Relaxed crystal structures

CaMn2(P2O7)2 (P1), relaxed in r2SCAN+U:
{"group": "P1", "cell": {"a": 6.196, "b": 6.195, "c": 7.379, "alpha": 88.66, "beta": 65.09, "gamma": 82.62}, "sites": [["Ca", "1a", -0.0045, 0.0103, 0.0058], ["Mn", "1a", 0.2689, 0.4825, 0.1662], ["Mn", "1a", 0.591, 0.1831, 0.6934], ["P", "1a", 0.1314, 0.2227, 0.5827], ["P", "1a", 0.3763, 0.9732, 0.1918], ["P", "1a", 0.4753, 0.6935, 0.6807], ["P", "1a", 0.719, 0.4515, 0.2829], ["O", "1a", 0.1263, 0.4253, 0.4704], ["O", "1a", 0.2119, 0.7594, 0.7669], ["O", "1a", 0.2372, 0.7971, 0.1652], ["O", "1a", 0.265, 0.0243, 0.425], ["O", "1a", 0.2658, 0.2171, 0.717], ["O", "1a", 0.2989, 0.1729, 0.0912], ["O", "1a", 0.5457, 0.4856, 0.773], ["O", "1a", 0.568, 0.6361, 0.4466], ["O", "1a", 0.5873, 0.4378, 0.1497], ["O", "1a", 0.6197, 0.8733, 0.6885], ["O", "1a", 0.6377, 0.9122, 0.116], ["O", "1a", 0.7423, 0.2365, 0.3805], ["O", "1a", 0.8871, 0.1578, 0.7249], ["O", "1a", 0.9655, 0.5189, 0.1511]]}

Mg7MnO8 (Fm-3m), relaxed in r2SCAN+U:
{"group": "Fm-3m", "cell": {"a": 8.482}, "sites": [["Mn", "4a", 0, 0, 0], ["Mg", "4b", 0.5, 0.5, 0.5], ["Mg", "24d", 0, 0.25, 0.25], ["O", "8c", 0.25, 0.25, 0.25], ["O", "24e", 0.2552, 0, 0]]}

Mg6MnVO8 (Fm-3m), relaxed in r2SCAN+U:
{"group": "Fm-3m", "cell": {"a": 8.522}, "sites": [["Mn", "4a", 0, 0, 0], ["V", "4b", 0.5, 0.5, 0.5], ["Mg", "24d", 0, 0.25, 0.25], ["O", "8c", 0.25, 0.25, 0.25], ["O", "24e", 0.2516, 0, 0]]}

MnInPO4 (Pna21), relaxed in r2SCAN+U:
{"group": "Pna2_1", "cell": {"a": 10.398, "b": 8.303, "c": 5.001}, "sites": [["In", "4a", 0.5713, 0.2088, 0.75], ["Mn", "4a", 0.2052, 0.0318, 0.2481], ["P", "4a", 0.3927, 0.3505, 0.2463], ["O", "4a", 0.5338, 0.3292, 0.1534], ["O", "4a", 0.3112, 0.2191, 0.1183], ["O", "4a", 0.3414, 0.5178, 0.1567], ["O", "4a", 0.3899, 0.3411, 0.5558]]}

Ca27Mn4SnO32 (Cmmm), relaxed in r2SCAN+U:
{"group": "Cmmm", "cell": {"a": 13.478, "b": 13.46, "c": 9.528}, "sites": [["Sn", "2a", 0, 0, 0], ["Mn", "4g", 0.2531, 0, 0], ["Mn", "4j", 0, 0.2497, 0.5], ["Ca", "2b", 0.5, 0, 0], ["Ca", "4i", 0, 0.2504, 0], ["Ca", "4e", 0.25, 0.25, 0], ["Ca", "2d", 0, 0, 0.5], ["Ca", "2c", 0.5, 0, 0.5], ["Ca", "4h", 0.25, 0, 0.5], ["Ca", "4f", 0.25, 0.25, 0.5], ["Ca", "16r", 0.1254, 0.1252, 0.2505], ["Ca", "16r", 0.3751, 0.1251, 0.2502], ["O", "8p", 0.1314, 0.1271, 0], ["O", "8p", 0.374, 0.1229, 0], ["O", "8q", 0.1239, 0.1271, 0.5], ["O", "8q", 0.3768, 0.1266, 0.5], ["O", "4k", 0, 0, 0.2589], ["O", "4l", 0, 0.5, 0.2503], ["O", "8o", 0.2501, 0, 0.247], ["O", "8n", 0, 0.2496, 0.2523], ["O", "8m", 0.25, 0.25, 0.251]]}

Ca33Mn4GeO38 (R3), relaxed in r2SCAN+U:
{"group": "R3", "cell": {"a": 14.675, "c": 16.507}, "sites": [["Ge", "3a", 0, 0, 0.0185], ["Mn", "3a", 0, 0, 0.5011], ["Mn", "9b", 0.1543, 0.8871, -0.0063], ["Ca", "9b", 0.8432, 0.1011, -0.002], ["Ca", "9b", 0.4183, 0.0519, 0.0008], ["Ca", "9b", 0.5793, 0.9475, -0.0003], ["Ca", "9b", 0.3149, 0.7889, 0.0018], ["Ca", "9b", 0.6837, 0.2107, -0.0001], ["Ca", "9b", 0.1568, 0.8948, 0.5004], ["Ca", "9b", 0.8444, 0.106, 0.4991], ["Ca", "9b", 0.4215, 0.0526, 0.4996], ["Ca", "9b", 0.5817, 0.9508, 0.4976], ["Ca", "9b", 0.3172, 0.7884, 0.5049], ["Ca", "9b", 0.6874, 0.2112, 0.5016], ["O", "3a", 0, 0, 0.2509], ["O", "3a", 0, 0, 0.7527], ["O", "9b", 0.1587, 0.8953, 0.2502], ["O", "9b", 0.8431, 0.1051, 0.2505], ["O", "9b", 0.4205, 0.0565, 0.2517], ["O", "9b", 0.5787, 0.9461, 0.2496], ["O", "9b", 0.317, 0.7876, 0.2482], ["O", "9b", 0.0256, 0.8667, 0.9136], ["O", "9b", 0.159, 0.8929, 0.7489], ["O", "9b", 0.8423, 0.1068, 0.75], ["O", "9b", 0.4206, 0.0487, 0.7486], ["O", "9b", 0.573, 0.9471, 0.7467], ["O", "9b", 0.9821, 0.1113, 0.0829], ["O", "9b", 0.6848, 0.2133, 0.7521]]}

Ca33Mn4GeO38 (R3), relaxed in r2SCANh:
{"group": "R3", "cell": {"a": 14.652, "c": 16.482}, "sites": [["Ge", "3a", 0, 0, 0.0195], ["Mn", "3a", 0, 0, 0.5013], ["Mn", "9b", 0.154, 0.8859, -0.0072], ["Ca", "9b", 0.8433, 0.1008, -0.0021], ["Ca", "9b", 0.418, 0.0518, 0.0008], ["Ca", "9b", 0.5792, 0.9476, -0.0004], ["Ca", "9b", 0.3148, 0.7888, 0.0019], ["Ca", "9b", 0.6836, 0.2107, -0.0001], ["Ca", "9b", 0.1569, 0.8948, 0.5004], ["Ca", "9b", 0.8446, 0.106, 0.499], ["Ca", "9b", 0.4217, 0.0528, 0.4994], ["Ca", "9b", 0.582, 0.9511, 0.4972], ["Ca", "9b", 0.3173, 0.7884, 0.5051], ["Ca", "9b", 0.6878, 0.2113, 0.5017], ["O", "3a", 0, 0, 0.2511], ["O", "3a", 0, 0, 0.7529], ["O", "9b", 0.1588, 0.8954, 0.2502], ["O", "9b", 0.8432, 0.1051, 0.2505], ["O", "9b", 0.4204, 0.0568, 0.2518], ["O", "9b", 0.5787, 0.946, 0.2495], ["O", "9b", 0.3171, 0.7874, 0.248], ["O", "9b", 0.0265, 0.8661, 0.9136], ["O", "9b", 0.159, 0.8926, 0.7487], ["O", "9b", 0.8423, 0.1069, 0.75], ["O", "9b", 0.4206, 0.0484, 0.7483], ["O", "9b", 0.5726, 0.9473, 0.7463], ["O", "9b", 0.9816, 0.1097, 0.083], ["O", "9b", 0.6849, 0.2136, 0.7522]]}

Ca33Mn4SnO38 (R3), relaxed in r2SCAN+U:
{"group": "R3", "cell": {"a": 14.699, "c": 16.504}, "sites": [["Sn", "3a", 0, 0, 0.0004], ["Mn", "3a", 0, 0, 0.4997], ["Mn", "9b", 0.1593, 0.8934, 0.0003], ["Ca", "9b", 0.8429, 0.1047, -0.0001], ["Ca", "9b", 0.4193, 0.0516, 0.0003], ["Ca", "9b", 0.58, 0.9469, -0.0001], ["Ca", "9b", 0.3151, 0.7889, 0.0007], ["Ca", "9b", 0.6834, 0.2109, -0.0009], ["Ca", "9b", 0.1561, 0.8951, 0.5], ["Ca", "9b", 0.8436, 0.1057, 0.4991], ["Ca", "9b", 0.42, 0.0513, 0.5011], ["Ca", "9b", 0.5794, 0.9489, 0.5], ["Ca", "9b", 0.3164, 0.7906, 0.5011], ["Ca", "9b", 0.686, 0.2109, 0.4991], ["O", "3a", 0, 0, 0.2483], ["O", "3a", 0, 0, 0.7516], ["O", "9b", 0.1573, 0.8939, 0.2505], ["O", "9b", 0.8422, 0.1069, 0.2518], ["O", "9b", 0.4213, 0.0548, 0.2518], ["O", "9b", 0.5788, 0.9469, 0.2496], ["O", "9b", 0.3166, 0.7876, 0.248], ["O", "9b", 0.0224, 0.873, 0.9159], ["O", "9b", 0.1575, 0.8949, 0.7496], ["O", "9b", 0.8419, 0.1061, 0.7503], ["O", "9b", 0.4215, 0.0508, 0.7483], ["O", "9b", 0.575, 0.9467, 0.748], ["O", "9b", 0.9844, 0.13, 0.0848], ["O", "9b", 0.6842, 0.2135, 0.7518]]}

Mg35Mn4GeO40 (C2/m), relaxed in r2SCAN+U:
{"group": "C2/m", "cell": {"a": 5.188, "b": 14.971, "c": 19.776, "beta": 95.01}, "sites": [["Ge", "2a", 0, 0, 0], ["Mn", "4g", 0, 0.1992, 0], ["Mn", "4g", 0, 0.3991, 0], ["Mg", "4i", 0.3754, 0, 0.1317], ["Mg", "8j", 0.3795, 0.2009, 0.131], ["Mg", "8j", 0.3761, 0.3997, 0.131], ["Mg", "4i", 0.7516, 0, 0.2541], ["Mg", "8j", 0.7515, 0.2, 0.2542], ["Mg", "8j", 0.7516, 0.3998, 0.254], ["Mg", "4i", 0.1259, 0, 0.377], ["Mg", "8j", 0.1258, 0.2, 0.3771], ["Mg", "8j", 0.1257, 0.4, 0.377], ["Mg", "2d", 0, 0.5, 0.5], ["Mg", "4h", 0, 0.3, 0.5], ["Mg", "4h", 0, 0.1, 0.5], ["O", "4i", 0.6803, 0, 0.072], ["O", "8j", 0.6919, 0.1997, 0.0692], ["O", "8j", 0.6946, 0.3971, 0.0725], ["O", "4i", 0.0638, 0, 0.1924], ["O", "8j", 0.064, 0.2003, 0.1926], ["O", "8j", 0.0651, 0.3996, 0.1929], ["O", "4i", 0.4385, 0, 0.3155], ["O", "8j", 0.4385, 0.2, 0.3157], ["O", "8j", 0.4389, 0.4, 0.3156], ["O", "4i", 0.8129, 0, 0.4385], ["O", "8j", 0.8129, 0.2, 0.4385], ["O", "8j", 0.8129, 0.4, 0.4385]]}

Mg35Mn4GeO40 (Cm), relaxed in r2SCAN+U:
{"group": "Cm", "cell": {"a": 5.184, "b": 14.972, "c": 19.818, "beta": 95.02}, "sites": [["Ge", "2a", 0.0122, 0, 0.014], ["Mn", "4b", -0.0052, 0.1991, -0.0034], ["Mn", "4b", 0.0119, 0.4012, -0.0048], ["Mg", "2a", 0.3826, 0, 0.1348], ["Mg", "4b", 0.3767, 0.2006, 0.1296], ["Mg", "4b", 0.3733, 0.3982, 0.1332], ["Mg", "2a", 0.7531, 0, 0.2555], ["Mg", "4b", 0.75, 0.2005, 0.2546], ["Mg", "4b", 0.7511, 0.3997, 0.2549], ["Mg", "2a", 0.1261, 0, 0.3776], ["Mg", "4b", 0.1252, 0.2, 0.3776], ["Mg", "4b", 0.1256, 0.3999, 0.3776], ["Mg", "2a", 0.5002, 0, 0.5003], ["Mg", "4b", 0.4998, 0.2, 0.5003], ["Mg", "4b", 0.5, 0.4, 0.5003], ["Mg", "2a", 0.8746, 0, 0.6231], ["Mg", "4b", 0.8742, 0.2, 0.6228], ["Mg", "4b", 0.8746, 0.4001, 0.623], ["Mg", "2a", 0.2499, 0, 0.7461], ["Mg", "4b", 0.2484, 0.1996, 0.7452], ["Mg", "4b", 0.249, 0.3997, 0.7458], ["Mg", "2a", 0.6324, 0, 0.8687], ["Mg", "4b", 0.6189, 0.2015, 0.867], ["Mg", "4b", 0.6238, 0.4008, 0.8698], ["O", "2a", 0.693, 0, 0.0748], ["O", "4b", 0.6873, 0.1996, 0.0689], ["O", "4b", 0.6894, 0.4031, 0.0731], ["O", "2a", 0.0643, 0, 0.194], ["O", "4b", 0.0631, 0.2004, 0.1922], ["O", "4b", 0.0639, 0.3993, 0.1935], ["O", "2a", 0.4389, 0, 0.3159], ["O", "4b", 0.4375, 0.2001, 0.3156], ["O", "4b", 0.4384, 0.3997, 0.3158], ["O", "2a", 0.8129, 0, 0.4384], ["O", "4b", 0.8124, 0.2, 0.4384], ["O", "4b", 0.8127, 0.4, 0.4384], ["O", "2a", 0.1873, 0, 0.5612], ["O", "4b", 0.1869, 0.1999, 0.5611], ["O", "4b", 0.1871, 0.4001, 0.5611], ["O", "2a", 0.5623, 0, 0.6841], ["O", "4b", 0.5616, 0.2, 0.6836], ["O", "4b", 0.5611, 0.4001, 0.6839], ["O", "2a", 0.938, 0, 0.8076], ["O", "4b", 0.9365, 0.2006, 0.8062], ["O", "4b", 0.9345, 0.3996, 0.8062], ["O", "2a", 0.3329, 0, 0.9279], ["O", "4b", 0.3073, 0.1986, 0.9309], ["O", "4b", 0.3022, 0.3921, 0.925]]}
